Relaxed structures from a DFT study of a Ge vacancy near the interface of pseudomorphic Si0.5Ge0.5 on Si(001)

They can include metastable forms and reference structures, such as a clean host or a free molecule. Learned potentials proposed many of the starting structures, and made any amorphous part.

A periodic cell (Ge59Si180, charge -3, net moment 1 μB), relaxed in r2SCAN:
239
Lattice="12.174 0 0 0 12.174 0 0 0 33.1968" pbc="T T T"
Ge 7.912 0.591 0.709
Si 11.592 1.816 0.694
Si 6.674 4.265 0.691
Ge 10.347 5.47 0.685
Ge 1.835 6.669 0.734
Si 5.466 7.963 0.706
Ge 9.121 9.159 0.719
Ge 0.631 10.308 0.721
Si 4.271 11.569 0.745
Si 3.046 3.018 0.751
Ge 0.032 0.017 2.135
Si 3.656 1.199 2.137
Ge 7.253 2.446 2.127
Ge 11.002 3.625 2.12
Si 2.421 4.813 2.133
Ge 6.08 6.108 2.077
Si 4.9 9.758 2.119
Si 8.491 10.956 2.148
Ge 9.793 7.313 2.152
Si 1.237 8.492 2.151
Si 1.872 0.594 3.547
Si 5.452 1.777 3.542
Ge 9.133 3.027 3.54
Si 0.637 4.246 3.544
Ge 4.238 5.465 3.527
Si 11.647 7.867 3.545
Ge 3.071 9.134 3.54
Si 6.697 10.346 3.533
Ge 10.331 11.541 3.536
Ge 7.911 6.718 3.554
Si 0.039 6.049 4.917
Si 3.667 7.291 4.939
Si 7.308 8.551 4.93
Ge 11.008 9.684 4.94
Si 2.475 10.979 4.945
Si 6.095 12.152 4.922
Ge 9.74 1.2 5.014
Ge 1.236 2.412 4.968
Ge 4.873 3.605 4.97
Ge 8.509 4.854 4.986
Si 7.865 0.6 6.348
Ge 1.863 6.636 6.348
Ge 5.506 7.876 6.329
Si 4.287 11.568 6.307
Si 11.593 1.796 6.403
Si 3.052 3.033 6.394
Si 6.702 4.198 6.381
Ge 10.411 5.439 6.37
Ge 9.144 9.072 6.367
Ge 0.659 10.374 6.387
Si 7.292 2.396 7.743
Ge 4.875 9.747 7.74
Si 0.03 0.015 7.812
Ge 3.681 1.188 7.768
Si 11.014 3.597 7.766
Si 2.475 4.822 7.785
Ge 6.122 6.022 7.802
Si 9.741 7.235 7.78
Ge 1.201 8.466 7.809
Ge 8.579 10.989 7.758
Ge 9.15 2.986 9.119
Si 1.845 0.601 9.185
Si 5.511 1.849 9.166
Ge 0.656 4.2 9.208
Si 4.27 5.412 9.18
Si 7.976 6.638 9.177
Ge 3.057 9.104 9.223
Ge 6.729 10.36 9.181
Si 10.411 11.546 9.186
Ge 11.528 7.772 9.256
Si 10.909 9.679 10.525
Ge 6.138 0.061 10.611
Ge 9.848 1.203 10.626
Si 1.267 2.363 10.617
Si 4.88 3.622 10.571
Ge 8.656 4.848 10.605
Ge 3.653 7.199 10.637
Ge 7.347 8.472 10.57
Si 2.419 10.968 10.551
Si 12.135 5.924 10.716
Ge 0.575 10.272 11.883
Si 7.999 0.612 12.017
Si 3.079 3.038 11.964
Ge 6.748 4.198 11.955
Si 1.804 6.545 12.038
Si 5.516 7.875 11.961
Si 9.167 9.097 11.985
Ge 4.221 11.614 11.976
Ge 11.624 2.013 12.144
Ge 10.488 4.993 12.266
Si 12.128 12.093 13.227
Ge 9.791 7.17 13.302
Ge 1.237 8.445 13.333
Ge 4.896 9.722 13.328
Si 8.582 10.934 13.344
Si 3.649 1.28 13.379
Si 7.516 2.45 13.403
Ge 6.179 6.101 13.382
Si 2.529 4.8 13.462
Ge 1.676 0.692 14.641
Ge 5.556 1.893 14.745
Si 4.34 5.542 14.748
Si 10.364 11.549 14.73
Si 9.386 3.071 14.787
Si 8.002 6.669 14.781
Ge 11.572 7.876 14.783
Ge 3.045 9.141 14.772
Ge 6.734 10.386 14.753
Ge 12.037 2.441 15.115
Si 1.363 4.178 15.436
Si 4.935 3.758 16.133
Si 8.589 4.842 16.136
Si 10.928 9.746 16.143
Ge 2.33 11.041 16.136
Si 5.998 0.012 16.157
Ge 9.511 1.13 16.197
Si 3.658 7.31 16.176
Ge 7.321 8.494 16.163
Ge 0.113 6.061 16.256
Si 2.921 3.342 17.263
Si 11.42 1.851 17.43
Si 6.74 4.316 17.511
Si 5.449 7.952 17.542
Si 9.137 9.161 17.549
Si 0.524 10.394 17.535
Si 4.172 11.646 17.504
Si 7.728 0.555 17.602
Si 10.35 5.488 17.552
Si 1.867 6.843 17.633
Si 3.496 1.397 18.703
Si 12.113 0.085 18.826
Si 7.253 2.472 18.887
Si 10.918 3.647 18.876
Si 2.441 4.967 18.903
Si 6.085 6.125 18.895
Si 9.744 7.331 18.895
Si 1.2 8.641 18.944
Si 4.823 9.812 18.873
Si 8.47 10.954 18.927
Si 1.777 0.692 20.178
Si 5.354 1.919 20.162
Si 0.586 4.299 20.219
Si 10.316 11.625 20.231
Si 9.093 3.07 20.252
Si 4.261 5.53 20.271
Si 7.904 6.742 20.256
Si 11.551 7.957 20.268
Si 3.031 9.218 20.281
Si 6.641 10.371 20.27
Si 6.009 0.077 21.554
Si 9.7 1.255 21.616
Si 1.185 2.483 21.594
Si 4.835 3.696 21.62
Si 8.494 4.903 21.613
Si 12.156 6.115 21.606
Si 3.63 7.361 21.617
Si 7.266 8.553 21.63
Si 10.926 9.796 21.604
Si 2.409 11.058 21.593
Si 7.851 0.654 22.945
Si 11.537 1.867 22.967
Si 3.007 3.083 22.973
Si 6.67 4.292 22.978
Si 10.326 5.512 22.971
Si 1.804 6.734 22.972
Si 5.45 7.944 22.994
Si 9.102 9.177 22.973
Si 0.586 10.408 22.956
Si 4.23 11.629 22.969
Si 12.147 0.044 24.336
Si 3.628 1.266 24.345
Si 7.28 2.468 24.339
Si 10.935 3.688 24.339
Si 2.41 4.907 24.34
Si 6.059 6.113 24.348
Si 9.717 7.342 24.331
Si 1.194 8.57 24.322
Si 4.842 9.788 24.329
Si 8.477 11.003 24.324
Si 1.803 0.644 25.703
Si 5.458 1.859 25.707
Si 9.112 3.068 25.702
Si 0.588 4.296 25.705
Si 4.238 5.5 25.71
Si 7.896 6.721 25.701
Si 11.546 7.951 25.695
Si 3.021 9.166 25.693
Si 6.668 10.379 25.701
Si 10.314 11.602 25.691
Si 6.067 0.027 27.068
Si 9.722 1.245 27.071
Si 1.202 2.469 27.07
Si 4.855 3.677 27.076
Si 8.506 4.893 27.068
Si 12.156 6.123 27.066
Si 3.631 7.334 27.059
Si 7.285 8.547 27.063
Si 10.931 9.774 27.06
Si 2.416 10.988 27.061
Si 7.896 0.627 28.433
Si 11.555 1.847 28.433
Si 3.032 3.064 28.437
Si 6.686 4.276 28.438
Si 10.336 5.498 28.432
Si 1.813 6.722 28.432
Si 5.461 7.926 28.424
Si 9.112 9.152 28.43
Si 0.593 10.375 28.423
Si 4.244 11.585 28.43
Si 0.002 0.022 29.798
Si 3.641 1.233 29.8
Si 7.291 2.445 29.806
Si 10.951 3.67 29.8
Si 2.43 4.893 29.798
Si 6.071 6.1 29.797
Si 9.721 7.321 29.795
Si 1.207 8.551 29.793
Si 4.858 9.751 29.785
Si 8.51 10.977 29.8
Si 11.556 7.927 31.148
Si 1.831 0.613 31.177
Si 5.462 1.835 31.173
Si 9.127 3.046 31.163
Si 0.615 4.263 31.162
Si 4.255 5.487 31.176
Si 7.894 6.705 31.163
Si 3.043 9.143 31.16
Si 6.679 10.356 31.155
Si 10.351 11.581 31.154
Si 9.767 1.227 32.528
Si 1.235 2.441 32.542
Si 4.845 3.652 32.549
Si 8.484 4.862 32.515
Si 0.004 6.099 32.496
Si 3.666 7.325 32.531
Si 7.277 8.53 32.522
Si 10.957 9.752 32.507
Si 2.472 10.963 32.54
Si 6.056 12.168 32.524

A periodic cell (Ge59Si180, charge -2), relaxed in r2SCAN:
239
Lattice="12.174 0 0 0 12.174 0 0 0 33.1968" pbc="T T T"
Ge 7.904 0.592 0.708
Si 11.584 1.816 0.691
Si 3.04 3.021 0.744
Si 6.669 4.263 0.689
Ge 10.34 5.469 0.684
Ge 1.829 6.67 0.731
Si 5.461 7.962 0.703
Ge 9.112 9.159 0.718
Ge 0.623 10.31 0.716
Si 4.263 11.57 0.739
Ge 0.009 0.016 2.132
Si 3.639 1.202 2.129
Ge 7.235 2.445 2.13
Ge 10.98 3.622 2.12
Si 2.402 4.812 2.129
Ge 6.062 6.104 2.073
Si 1.214 8.493 2.144
Si 4.88 9.758 2.115
Si 8.467 10.955 2.147
Ge 9.771 7.311 2.15
Si 1.847 0.608 3.536
Si 5.426 1.781 3.542
Ge 9.108 3.034 3.547
Si 0.611 4.252 3.54
Ge 4.215 5.468 3.522
Si 11.618 7.876 3.542
Ge 3.041 9.142 3.531
Si 6.666 10.354 3.535
Ge 10.3 11.549 3.534
Ge 7.883 6.721 3.552
Si 0.001 6.056 4.91
Si 3.625 7.295 4.927
Si 7.262 8.551 4.926
Ge 10.966 9.692 4.939
Si 2.442 10.995 4.931
Si 6.052 12.157 4.932
Ge 9.694 1.201 5.022
Ge 1.198 2.418 4.966
Ge 4.838 3.608 4.967
Ge 8.47 4.861 4.994
Ge 1.819 6.65 6.338
Ge 5.448 7.888 6.322
Si 4.236 11.577 6.316
Si 7.816 0.605 6.364
Si 11.547 1.805 6.402
Si 3.01 3.043 6.39
Si 6.655 4.205 6.387
Ge 10.37 5.465 6.372
Ge 9.09 9.083 6.36
Ge 0.62 10.409 6.365
Ge 4.812 9.749 7.744
Si 12.147 0.027 7.816
Ge 3.621 1.202 7.775
Si 7.223 2.401 7.76
Si 10.957 3.613 7.757
Si 2.426 4.834 7.776
Ge 6.042 6.031 7.791
Si 9.691 7.262 7.785
Ge 1.174 8.509 7.769
Ge 8.503 10.977 7.769
Ge 9.094 3.001 9.115
Si 7.889 6.672 9.15
Si 1.784 0.607 9.194
Si 5.436 1.852 9.193
Ge 0.596 4.218 9.192
Si 4.198 5.418 9.194
Ge 11.497 7.886 9.21
Ge 2.998 9.111 9.234
Ge 6.645 10.36 9.204
Si 10.341 11.54 9.176
Ge 6.032 0.054 10.64
Ge 9.702 1.172 10.596
Si 1.218 2.396 10.618
Si 4.765 3.618 10.595
Ge 8.476 4.855 10.556
Si 0 6.057 10.596
Ge 7.272 8.47 10.591
Si 10.883 9.738 10.579
Si 2.371 10.978 10.563
Ge 3.593 7.205 10.658
Si 7.881 0.611 12.04
Ge 11.565 1.784 12.027
Si 2.982 3.017 12.044
Ge 6.615 4.205 11.982
Ge 10.343 5.472 11.978
Si 5.449 7.854 12
Si 9.086 9.168 11.976
Ge 0.557 10.354 11.954
Ge 4.125 11.616 12.038
Si 1.753 6.546 12.071
Si 7.256 2.411 13.412
Ge 9.659 7.329 13.385
Ge 1.191 8.468 13.351
Ge 4.859 9.712 13.355
Si 8.54 10.972 13.372
Si 0.001 12.13 13.431
Si 3.477 1.237 13.495
Ge 10.921 3.65 13.461
Si 2.277 4.723 13.534
Ge 5.991 6.044 13.453
Ge 5.392 1.821 14.803
Si 9.047 3.023 14.783
Si 4.131 5.397 14.835
Si 7.867 6.642 14.806
Ge 11.52 7.951 14.814
Ge 3.043 9.068 14.802
Ge 6.713 10.382 14.773
Si 10.336 11.586 14.753
Ge 1.606 0.788 15.006
Si 0.497 4.016 15.05
Si 6.149 0.035 16.199
Ge 10.028 1.333 16.169
Si 4.658 3.594 16.242
Si 8.459 4.832 16.171
Ge 12.141 6.051 16.179
Si 3.625 7.237 16.204
Ge 7.313 8.499 16.19
Si 10.966 9.819 16.179
Ge 2.458 10.983 16.161
Si 0.321 2.219 16.948
Si 8.048 0.667 17.482
Si 6.593 4.235 17.521
Si 9.172 9.165 17.55
Si 2.742 2.948 17.59
Si 10.292 5.463 17.566
Si 1.814 6.68 17.585
Si 5.448 7.894 17.556
Si 0.625 10.387 17.565
Si 4.319 11.595 17.557
Si 0.142 0.227 18.684
Si 11.165 3.595 18.701
Si 3.692 1.247 18.921
Si 7.365 2.45 18.865
Si 2.457 4.86 18.941
Si 6.098 6.081 18.907
Si 9.754 7.325 18.897
Si 1.228 8.54 18.902
Si 4.897 9.754 18.9
Si 8.581 11.017 18.876
Si 9.28 3.05 20.12
Si 10.48 11.683 20.119
Si 5.543 1.845 20.244
Si 6.749 10.37 20.239
Si 1.864 0.607 20.251
Si 0.61 4.303 20.264
Si 4.286 5.489 20.276
Si 7.937 6.71 20.251
Si 11.587 7.929 20.263
Si 3.064 9.152 20.26
Si 8.606 4.854 21.544
Si 11.003 9.822 21.541
Si 6.124 0.014 21.607
Si 9.792 1.247 21.557
Si 1.248 2.454 21.595
Si 4.916 3.659 21.618
Si 0.023 6.113 21.637
Si 3.68 7.326 21.622
Si 7.339 8.544 21.61
Si 2.461 10.973 21.628
Si 7.967 0.627 22.942
Si 6.768 4.268 22.939
Si 9.184 9.177 22.934
Si 11.596 1.846 22.958
Si 3.072 3.055 22.966
Si 10.371 5.496 22.974
Si 1.855 6.718 22.986
Si 5.511 7.937 22.975
Si 0.629 10.365 22.97
Si 4.296 11.58 22.974
Si 0.02 0.02 24.331
Si 3.678 1.232 24.333
Si 7.346 2.444 24.318
Si 10.983 3.665 24.332
Si 2.466 4.881 24.334
Si 6.134 6.094 24.314
Si 9.767 7.338 24.315
Si 1.236 8.542 24.341
Si 4.898 9.757 24.341
Si 8.555 10.978 24.321
Si 1.848 0.624 25.695
Si 5.512 1.839 25.685
Si 9.159 3.053 25.698
Si 0.634 4.275 25.697
Si 4.3 5.486 25.684
Si 7.945 6.719 25.688
Si 11.585 7.926 25.701
Si 3.066 9.149 25.698
Si 6.728 10.364 25.693
Si 10.371 11.579 25.7
Si 3.673 7.311 27.05
Si 6.108 0.012 27.056
Si 9.757 1.227 27.069
Si 1.237 2.448 27.062
Si 4.897 3.66 27.056
Si 8.544 4.882 27.056
Si 0.016 6.097 27.065
Si 7.323 8.534 27.06
Si 10.97 9.75 27.067
Si 2.452 10.972 27.061
Si 7.925 0.616 28.429
Si 11.586 1.834 28.43
Si 3.066 3.054 28.423
Si 6.716 4.268 28.426
Si 10.363 5.483 28.43
Si 1.846 6.706 28.424
Si 5.491 7.917 28.418
Si 9.142 9.139 28.433
Si 0.626 10.36 28.425
Si 4.278 11.577 28.422
Si 0.02 0.007 29.796
Si 3.661 1.224 29.79
Si 7.309 2.436 29.798
Si 10.968 3.654 29.797
Si 2.45 4.878 29.791
Si 6.089 6.088 29.789
Si 9.739 7.306 29.794
Si 1.229 8.534 29.789
Si 4.876 9.741 29.779
Si 8.526 10.965 29.797
Si 11.569 7.919 31.146
Si 1.845 0.609 31.169
Si 5.474 1.832 31.166
Si 9.138 3.039 31.159
Si 0.628 4.257 31.156
Si 4.268 5.483 31.169
Si 7.905 6.697 31.159
Si 3.056 9.136 31.156
Si 6.69 10.351 31.152
Si 10.361 11.574 31.151
Si 9.764 1.219 32.526
Si 1.235 2.434 32.538
Si 4.846 3.648 32.543
Si 8.485 4.853 32.512
Si 0.006 6.089 32.493
Si 3.667 7.318 32.527
Si 7.277 8.523 32.519
Si 10.955 9.744 32.505
Si 2.471 10.957 32.534
Si 6.055 12.164 32.52

A periodic cell (Ge59Si180, charge -2), relaxed in r2SCAN:
239
Lattice="12.174 0 0 0 12.174 0 0 0 33.1968" pbc="T T T"
Ge 7.911 0.591 0.709
Si 11.592 1.816 0.695
Si 6.674 4.266 0.692
Ge 10.346 5.47 0.685
Ge 1.834 6.669 0.734
Si 5.466 7.963 0.705
Ge 9.121 9.159 0.719
Ge 0.63 10.308 0.721
Si 4.27 11.568 0.745
Si 3.045 3.018 0.751
Ge 0.031 0.016 2.136
Si 3.655 1.199 2.136
Ge 7.252 2.447 2.128
Ge 11.001 3.625 2.12
Si 2.42 4.814 2.132
Ge 6.08 6.109 2.077
Si 1.236 8.492 2.15
Si 4.899 9.757 2.119
Si 8.49 10.956 2.147
Ge 9.792 7.313 2.152
Si 1.871 0.594 3.547
Si 5.451 1.778 3.542
Ge 9.133 3.027 3.54
Si 0.637 4.246 3.543
Ge 4.238 5.465 3.526
Si 11.645 7.867 3.545
Ge 3.07 9.134 3.539
Si 6.696 10.346 3.533
Ge 10.329 11.541 3.536
Ge 7.91 6.718 3.554
Si 0.039 6.049 4.916
Si 3.666 7.291 4.939
Si 7.307 8.551 4.931
Ge 11.007 9.684 4.941
Si 2.474 10.978 4.946
Si 6.093 12.152 4.922
Ge 9.739 1.2 5.014
Ge 1.236 2.412 4.968
Ge 4.873 3.606 4.97
Ge 8.509 4.854 4.986
Si 7.864 0.6 6.348
Ge 1.863 6.636 6.348
Ge 5.504 7.877 6.329
Si 4.286 11.567 6.308
Si 11.592 1.795 6.402
Si 3.051 3.033 6.394
Si 6.701 4.199 6.381
Ge 10.411 5.439 6.368
Ge 9.142 9.073 6.368
Ge 0.658 10.373 6.388
Si 7.291 2.397 7.742
Ge 4.874 9.746 7.74
Si 0.03 0.014 7.811
Ge 3.679 1.189 7.769
Si 11.013 3.597 7.765
Si 2.475 4.822 7.785
Ge 6.121 6.023 7.801
Si 9.74 7.235 7.78
Ge 1.2 8.464 7.809
Ge 8.577 10.989 7.758
Ge 9.149 2.985 9.118
Si 1.844 0.601 9.185
Si 5.509 1.849 9.166
Ge 0.656 4.2 9.207
Si 4.269 5.412 9.18
Si 7.975 6.639 9.176
Ge 3.056 9.104 9.223
Ge 6.727 10.359 9.182
Si 10.41 11.546 9.185
Ge 11.526 7.77 9.257
Si 10.908 9.678 10.524
Ge 6.136 0.061 10.612
Ge 9.846 1.204 10.625
Si 1.266 2.364 10.617
Si 4.879 3.623 10.571
Ge 8.653 4.847 10.603
Ge 3.652 7.2 10.637
Ge 7.346 8.472 10.57
Si 2.418 10.968 10.55
Si 12.135 5.923 10.717
Ge 0.574 10.272 11.881
Si 7.998 0.61 12.017
Si 3.078 3.039 11.964
Ge 6.746 4.198 11.956
Si 1.804 6.547 12.039
Si 5.515 7.875 11.96
Si 9.166 9.095 11.984
Ge 4.219 11.614 11.977
Ge 11.622 2.014 12.143
Ge 10.484 4.992 12.263
Si 12.125 12.093 13.225
Ge 9.792 7.168 13.304
Ge 1.237 8.447 13.333
Ge 4.896 9.722 13.328
Si 8.58 10.933 13.344
Si 3.648 1.281 13.38
Si 7.515 2.449 13.402
Ge 6.178 6.101 13.382
Si 2.53 4.802 13.462
Ge 1.674 0.69 14.639
Ge 5.554 1.894 14.746
Si 4.34 5.543 14.749
Si 10.362 11.548 14.73
Si 9.384 3.071 14.785
Si 8.001 6.669 14.782
Ge 11.572 7.876 14.783
Ge 3.045 9.143 14.772
Ge 6.733 10.387 14.753
Ge 12.04 2.442 15.112
Si 1.363 4.179 15.436
Si 4.935 3.759 16.134
Si 8.59 4.843 16.136
Si 10.927 9.746 16.144
Ge 2.33 11.043 16.137
Si 5.998 0.013 16.157
Ge 9.512 1.131 16.197
Si 3.657 7.312 16.176
Ge 7.321 8.495 16.163
Ge 0.115 6.062 16.256
Si 2.92 3.342 17.263
Si 11.422 1.852 17.428
Si 6.741 4.315 17.511
Si 5.449 7.952 17.542
Si 0.524 10.394 17.535
Si 4.173 11.646 17.503
Si 7.729 0.555 17.602
Si 10.351 5.488 17.552
Si 1.867 6.843 17.634
Si 9.137 9.161 17.55
Si 3.496 1.398 18.703
Si 12.114 0.086 18.825
Si 7.254 2.472 18.889
Si 10.919 3.647 18.875
Si 2.443 4.966 18.904
Si 6.086 6.126 18.894
Si 9.746 7.331 18.895
Si 1.201 8.642 18.944
Si 4.824 9.813 18.873
Si 8.471 10.955 18.927
Si 1.778 0.692 20.178
Si 5.354 1.919 20.162
Si 0.587 4.298 20.219
Si 10.317 11.626 20.232
Si 9.095 3.07 20.252
Si 4.263 5.529 20.271
Si 7.905 6.741 20.256
Si 11.552 7.957 20.269
Si 3.032 9.218 20.281
Si 6.643 10.372 20.269
Si 6.01 0.077 21.554
Si 9.702 1.255 21.617
Si 1.187 2.483 21.594
Si 4.836 3.695 21.621
Si 8.495 4.902 21.612
Si 12.157 6.115 21.606
Si 3.632 7.361 21.617
Si 7.268 8.553 21.629
Si 10.927 9.796 21.604
Si 2.411 11.059 21.593
Si 7.852 0.654 22.945
Si 11.539 1.867 22.968
Si 3.008 3.083 22.974
Si 6.672 4.291 22.979
Si 10.327 5.511 22.971
Si 1.806 6.733 22.972
Si 5.452 7.944 22.993
Si 9.104 9.177 22.972
Si 0.587 10.407 22.956
Si 4.231 11.629 22.969
Si 12.149 0.043 24.337
Si 3.629 1.266 24.345
Si 7.282 2.467 24.34
Si 10.936 3.688 24.34
Si 2.412 4.907 24.341
Si 6.061 6.113 24.348
Si 9.719 7.342 24.331
Si 1.195 8.57 24.322
Si 4.843 9.787 24.329
Si 8.478 11.003 24.323
Si 1.804 0.643 25.703
Si 5.46 1.859 25.707
Si 9.114 3.068 25.703
Si 0.589 4.295 25.705
Si 4.239 5.5 25.71
Si 7.897 6.721 25.701
Si 11.547 7.95 25.694
Si 3.022 9.165 25.693
Si 6.669 10.378 25.7
Si 10.315 11.602 25.691
Si 6.068 0.027 27.067
Si 9.723 1.244 27.073
Si 1.202 2.468 27.07
Si 4.856 3.677 27.077
Si 8.507 4.892 27.069
Si 12.157 6.123 27.067
Si 3.632 7.334 27.059
Si 7.285 8.547 27.062
Si 10.932 9.773 27.059
Si 2.417 10.987 27.061
Si 7.896 0.627 28.433
Si 11.557 1.847 28.434
Si 3.033 3.063 28.437
Si 6.687 4.276 28.439
Si 10.336 5.498 28.433
Si 1.814 6.722 28.432
Si 5.462 7.925 28.423
Si 9.112 9.152 28.43
Si 0.594 10.374 28.422
Si 4.245 11.584 28.429
Si 0.003 0.02 29.798
Si 3.641 1.233 29.799
Si 7.292 2.445 29.807
Si 10.952 3.669 29.8
Si 2.43 4.893 29.798
Si 6.071 6.1 29.796
Si 9.721 7.321 29.795
Si 1.207 8.551 29.792
Si 4.859 9.75 29.784
Si 8.51 10.977 29.8
Si 11.555 7.927 31.148
Si 1.832 0.612 31.177
Si 5.462 1.835 31.173
Si 9.127 3.046 31.163
Si 0.615 4.264 31.162
Si 4.255 5.488 31.175
Si 7.894 6.705 31.162
Si 3.043 9.142 31.159
Si 6.679 10.355 31.155
Si 10.351 11.58 31.154
Si 9.766 1.226 32.529
Si 1.235 2.441 32.543
Si 4.845 3.653 32.549
Si 8.484 4.862 32.515
Si 0.004 6.098 32.496
Si 3.665 7.325 32.53
Si 7.278 8.53 32.523
Si 10.956 9.752 32.508
Si 2.471 10.962 32.54
Si 6.056 12.168 32.524
